Relaxed crystal structures

Fe4CoNi (C2/m), relaxed in r2SCAN:
{"group": "C2/m", "cell": {"a": 8.544, "b": 3.994, "c": 4.968, "beta": 125.68}, "sites": [["Fe", "4i", 0.3361, 0, 0.0011], ["Fe", "4i", 0.3301, 0, 0.4952], ["Co", "2a", 0, 0, 0], ["Ni", "2c", 0, 0, 0.5]]}

Fe4CoNi (P3m1), relaxed in r2SCAN:
{"group": "P3m1", "cell": {"a": 4.028, "c": 4.929}, "sites": [["Co", "1a", 0, 0, 0], ["Fe", "1b", "1/3", "2/3", 0.156], ["Ni", "1c", "2/3", "1/3", 0.326], ["Fe", "1a", 0, 0, 0.4995], ["Fe", "1b", "1/3", "2/3", 0.6577], ["Fe", "1c", "2/3", "1/3", 0.8286]]}

Fe4CoPd (P3m1), relaxed in r2SCAN:
{"group": "P3m1", "cell": {"a": 4.117, "c": 5.075}, "sites": [["Co", "1a", 0, 0, 0], ["Fe", "1b", "1/3", "2/3", 0.1413], ["Pd", "1c", "2/3", "1/3", 0.3272], ["Fe", "1a", 0, 0, 0.5169], ["Fe", "1b", "1/3", "2/3", 0.6614], ["Fe", "1c", "2/3", "1/3", 0.8297]]}

Fe4CoRh (P3m1), relaxed in r2SCAN:
{"group": "P3m1", "cell": {"a": 4.093, "c": 5.036}, "sites": [["Co", "1a", 0, 0, 0], ["Fe", "1b", "1/3", "2/3", 0.1542], ["Rh", "1c", "2/3", "1/3", 0.332], ["Fe", "1a", 0, 0, 0.5118], ["Fe", "1b", "1/3", "2/3", 0.667], ["Fe", "1c", "2/3", "1/3", 0.8333]]}

Fe4CoCu (P3m1), relaxed in r2SCAN:
{"group": "P3m1", "cell": {"a": 4.029, "c": 4.951}, "sites": [["Co", "1a", 0, 0, 0], ["Fe", "1b", "1/3", "2/3", 0.1528], ["Cu", "1c", "2/3", "1/3", 0.3296], ["Fe", "1a", 0, 0, 0.5019], ["Fe", "1b", "1/3", "2/3", 0.6573], ["Fe", "1c", "2/3", "1/3", 0.8299]]}

Fe4NiPt (P3m1), relaxed in r2SCAN:
{"group": "P3m1", "cell": {"a": 4.125, "c": 5.11}, "sites": [["Ni", "1a", 0, 0, 0], ["Fe", "1b", "1/3", "2/3", 0.1269], ["Pt", "1c", "2/3", "1/3", 0.3094], ["Fe", "1a", 0, 0, 0.5061], ["Fe", "1b", "1/3", "2/3", 0.6501], ["Fe", "1c", "2/3", "1/3", 0.8125]]}

Fe4CoNi (P4/mmm), relaxed in r2SCAN:
{"group": "P4/mmm", "cell": {"a": 2.83, "c": 8.66}, "sites": [["Co", "1a", 0, 0, 0], ["Fe", "2h", 0.5, 0.5, 0.1634], ["Fe", "2g", 0, 0, 0.3335], ["Ni", "1d", 0.5, 0.5, 0.5]]}

Fe4CoNi (P-3m1), relaxed in r2SCAN:
{"group": "P-3m1", "cell": {"a": 4.022, "c": 9.862}, "sites": [["Fe", "1a", 0, 0, 0], ["Co", "2d", "1/3", "2/3", 0.0828], ["Fe", "2d", "1/3", "2/3", 0.8351], ["Fe", "2c", 0, 0, 0.252], ["Fe", "2d", "1/3", "2/3", 0.3298], ["Ni", "2d", "1/3", "2/3", 0.5792], ["Fe", "1b", 0, 0, 0.5]]}

Fe4NiRh (P3m1), relaxed in r2SCAN:
{"group": "P3m1", "cell": {"a": 4.107, "c": 5.047}, "sites": [["Ni", "1a", 0, 0, 0], ["Fe", "1b", "1/3", "2/3", 0.151], ["Rh", "1c", "2/3", "1/3", 0.3207], ["Fe", "1a", 0, 0, 0.5076], ["Fe", "1b", "1/3", "2/3", 0.6641], ["Fe", "1c", "2/3", "1/3", 0.8221]]}
